Relaxed structures: CdS0.1875Se0.8125/In0.8125Al0.1875P0.75Sb0.25 on GaSb(110)

Each layer is strained to the substrate's lattice, and an alloy is one quasirandom cell.

Bulk In0.8125Al0.1875P0.75Sb0.25, strained in its (110) plane (3 Al, 13 In, 12 P and 4 Sb atoms), relaxed in r2SCAN+rVV10:
32
Lattice="8.6394 0 0 0 12.218 0 0 0 8.3016" pbc="T T T"
In 4.328 5.975 0.922
P 2.093 4.594 1.017
P 6.558 4.58 1.011
In 0.009 6.155 1.031
P 2.077 10.649 1.012
P 6.568 10.636 1.016
In 4.31 11.925 1.039
In 0.02 12.194 1.016
In 6.625 2.998 3.037
Sb 4.311 7.724 3.095
P 0.024 1.413 3.192
Sb 4.291 1.459 3.184
In 2.003 3.119 3.151
P 0.038 7.631 3.202
In 6.658 9.248 3.178
In 2.003 9.286 3.154
Al 0.007 0.024 5.204
P 1.962 4.721 5.208
Sb 6.611 4.739 5.2
Al 0.129 6.29 5.194
P 2.103 10.847 5.219
P 6.548 10.845 5.219
Al 4.323 11.982 5.192
In 4.154 6.091 5.312
P 0.025 1.413 7.176
Sb 4.29 1.463 7.196
In 1.98 3.095 7.225
P 0.03 7.633 7.176
In 6.524 9.135 7.209
In 2.126 9.166 7.232
In 6.644 2.972 7.324
P 4.301 7.704 7.285

A superlattice of the two layers (6 Al, 32 Cd, 26 In, 24 P, 6 S, 8 Sb and 26 Se atoms), relaxed in r2SCAN:
128
Lattice="8.6394 0 0 0 12.218 0 0 0 33.6437" pbc="T T T"
Cd 4.252 6.09 0.912
Cd 0.052 6.194 0.875
Cd 0.009 0.051 0.959
S 2.104 4.561 0.987
Se 6.52 4.572 1.087
Se 2.083 10.571 1.122
Se 6.551 10.567 1.062
Cd 4.311 12.033 1.204
S 0.014 1.462 3.111
Cd 2.096 2.973 3.051
S 0.002 7.471 3.13
Cd 6.544 2.914 3.176
Se 4.318 7.503 3.174
Cd 2.085 8.931 3.216
Cd 6.554 8.945 3.178
Se 4.305 1.481 3.255
Cd 0.004 6.032 5.237
Cd 0.006 12.188 5.203
Se 2.136 4.463 5.256
Se 6.501 4.48 5.303
Cd 4.313 5.966 5.313
Se 2.132 10.595 5.275
Se 6.505 10.596 5.264
Cd 4.313 12.101 5.359
Se 0.015 1.429 7.427
Se 0.006 7.508 7.441
Cd 2.145 9.066 7.437
Cd 6.491 9.053 7.432
Se 4.302 1.453 7.488
Cd 6.491 2.949 7.455
Cd 2.143 3.012 7.481
Se 4.309 7.524 7.454
S 2.131 4.479 9.583
Se 6.502 4.495 9.597
Cd 4.254 5.919 9.574
Cd 0.059 5.998 9.629
Se 2.132 10.584 9.6
Se 6.506 10.58 9.596
Cd 4.32 12.073 9.598
Cd -0.001 12.158 9.623
Cd 2.092 2.945 11.64
S 0.016 1.432 11.704
Se 4.302 1.458 11.695
Cd 6.545 2.876 11.69
S 0.012 7.503 11.709
Se 4.31 7.528 11.678
Cd 2.095 8.989 11.714
Cd 6.547 8.968 11.704
Se 2.139 4.458 13.823
Se 6.501 4.475 13.797
Cd 0.005 6.027 13.798
Cd 4.315 5.967 13.799
Se 2.139 10.562 13.84
Se 6.503 10.562 13.831
Cd 0.005 12.138 13.777
Cd 4.317 12.071 13.788
Se 4.325 1.466 15.919
Se 0 1.478 15.964
Se 4.33 7.535 15.958
Se 8.632 7.542 16.005
Cd 2.149 3.073 16.113
Cd 6.493 3.079 16.053
Cd 2.148 9.125 16.096
Cd 6.496 9.165 16.118
P 2.105 10.766 18.021
In 4.313 12.073 18.032
P 2.109 4.625 18.129
P 6.543 4.619 18.059
In 4.331 5.939 18.111
P 6.54 10.765 18.086
In 0.013 0.005 18.171
In 0.004 6.11 18.252
In 6.629 3.076 20.096
Sb 4.309 7.848 20.132
Sb 4.288 1.56 20.212
In 2.019 9.43 20.179
In 6.649 9.375 20.235
P 0.03 1.509 20.289
In 2.005 3.21 20.261
P 0.046 7.764 20.274
Sb 6.618 4.852 22.239
Al 4.324 12.074 22.226
Al 0.008 0.122 22.284
P 1.961 4.84 22.29
Al 0.132 6.414 22.262
P 2.105 10.946 22.279
P 6.548 10.946 22.291
In 4.157 6.206 22.352
P 0.026 1.526 24.238
Sb 4.294 1.571 24.225
P 0.03 7.747 24.239
In 1.985 3.204 24.293
P 4.303 7.805 24.337
In 6.52 9.241 24.272
In 2.132 9.271 24.288
In 6.645 3.088 24.368
In 4.332 6.083 26.282
In 0.018 0.084 26.37
P 2.097 4.701 26.382
P 6.557 4.683 26.369
In 0.007 6.254 26.377
P 2.085 10.766 26.362
P 6.562 10.752 26.369
In 4.312 12.056 26.395
In 6.625 3.118 28.41
P 0.022 1.527 28.536
In 2.009 3.221 28.505
P 0.034 7.741 28.531
Sb 4.314 7.819 28.462
In 2.012 9.387 28.492
In 6.652 9.36 28.519
Sb 4.298 1.568 28.564
Al 0.009 0.143 30.544
Al 0.133 6.406 30.52
P 2.104 10.973 30.545
P 1.965 4.836 30.556
Sb 6.613 4.851 30.586
P 6.544 10.964 30.559
Al 4.319 12.104 30.589
In 4.154 6.2 30.695
In 6.506 9.158 32.433
P 0.041 1.492 32.509
In 2.003 3.14 32.493
P 0.044 7.741 32.473
In 2.139 9.24 32.469
In 6.617 2.964 32.604
Sb 4.266 1.493 32.67
P 4.285 7.815 32.658
